Relaxed structures from a DFT study of the aqueous cleavage of the Si-F bond of Si(OSiH3)(OH)2-F (a cluster model of fluorinated SiO2) by water; 3 further explicit waters

They can include metastable forms and fragments. Learned potentials proposed many of the starting structures.

The reactants' complex (1 F, 13 H, 7 O and 2 Si atoms, singlet), relaxed in B3LYP-D4 in a continuum of water:
23
pbc="F F F"
O 2.01 0.137 -0.947
Si 0.797 1.124 -1.356
O -0.582 0.342 -1.704
O 0.479 2.268 -0.267
Si 0.38 2.809 1.287
F 1.302 1.92 -2.661
O 1.18 -2.138 0.17
O -0.497 -1.164 2.029
O -2.283 0.262 0.514
O -0.351 -2.257 -2.104
H 1.795 -0.73 -0.502
H 0.175 -2.424 -1.285
H -0.991 3.312 1.525
H 0.685 1.703 2.226
H 1.358 3.906 1.467
H 0.587 -1.835 0.914
H 1.788 -2.792 0.547
H -1.168 -0.647 1.516
H -1.806 0.307 -0.344
H -0.542 -0.636 -1.935
H -3.101 -0.222 0.326
H -0.032 -0.503 2.565
H -1.182 -2.74 -1.981

The products' complex (1 F, 13 H, 7 O and 2 Si atoms, singlet), relaxed in B3LYP-D4 in a continuum of water:
23
pbc="F F F"
O -0.038 -1.636 0.006
Si -0.899 -0.362 -0.529
O -0.029 0.738 -1.346
O -2.044 -0.937 -1.524
Si -2.732 -2.259 -2.227
F 1.499 -1.29 2.134
O -1.611 0.455 0.717
O 2.146 0.966 1.869
O 2.614 1.109 -0.813
O -0.14 2.307 2.15
H 0.539 -1.543 0.804
H 0.932 0.867 -1.154
H -3.367 -3.109 -1.191
H -1.703 -3.045 -2.947
H -3.758 -1.78 -3.181
H -2.214 -0.032 1.299
H -0.738 1.72 1.634
H 1.808 -0.248 2.03
H 2.392 1.064 0.915
H 2.991 1.932 -1.165
H 3.185 0.401 -1.154
H 1.322 1.524 1.988
H -0.155 3.158 1.686

An intermediate (1 F, 13 H, 7 O and 2 Si atoms, singlet), relaxed in B3LYP-D4 in a continuum of water:
23
pbc="F F F"
O 1.855 1.881 0.03
Si 0.743 0.761 0.552
O -0.893 1.134 0.562
O 1.168 -0.811 0.844
Si 1.407 -1.734 2.186
F 0.925 1.222 2.194
O -2.703 -0.876 -0.048
O -0.821 -1.865 -1.729
O 0.572 0.287 -1.238
O -0.348 2.136 -2.878
H 2.208 2.438 0.739
H -1.194 1.516 1.401
H 0.226 -1.688 3.082
H 1.611 -3.127 1.724
H 2.608 -1.291 2.936
H -2.864 -1.379 0.766
H -2.105 -0.139 0.22
H -1.571 -1.667 -1.111
H -0.4 -2.665 -1.377
H 0.229 0.997 -1.86
H 0.071 -0.57 -1.438
H 0.33 2.793 -3.104
H -1.055 2.647 -2.452

An intermediate (1 F, 13 H, 7 O and 2 Si atoms, singlet), relaxed in B3LYP-D4 in a continuum of water:
23
pbc="F F F"
O 1.594 0.094 0.423
Si 0.301 -0.799 -0.183
O -0.694 -0.127 1.123
O -0.019 -2.35 0.338
Si 0.411 -3.857 -0.165
F 1.337 -1.415 -1.446
O 1.521 2.667 1.36
O -0.718 -0.129 -1.349
O -1.736 2.4 -1.233
O -1.047 2.301 1.27
H 2.402 -0.019 -0.098
H -0.93 1.215 1.249
H -0.264 -4.822 0.737
H -0.032 -4.117 -1.557
H 1.877 -4.066 -0.073
H -0.086 2.622 1.318
H 1.644 1.747 1.011
H -0.442 -0.331 -2.256
H -2.691 2.391 -1.401
H -1.516 -0.615 1.274
H -1.435 1.462 -1.354
H 1.897 3.251 0.683
H -1.373 2.499 0.329
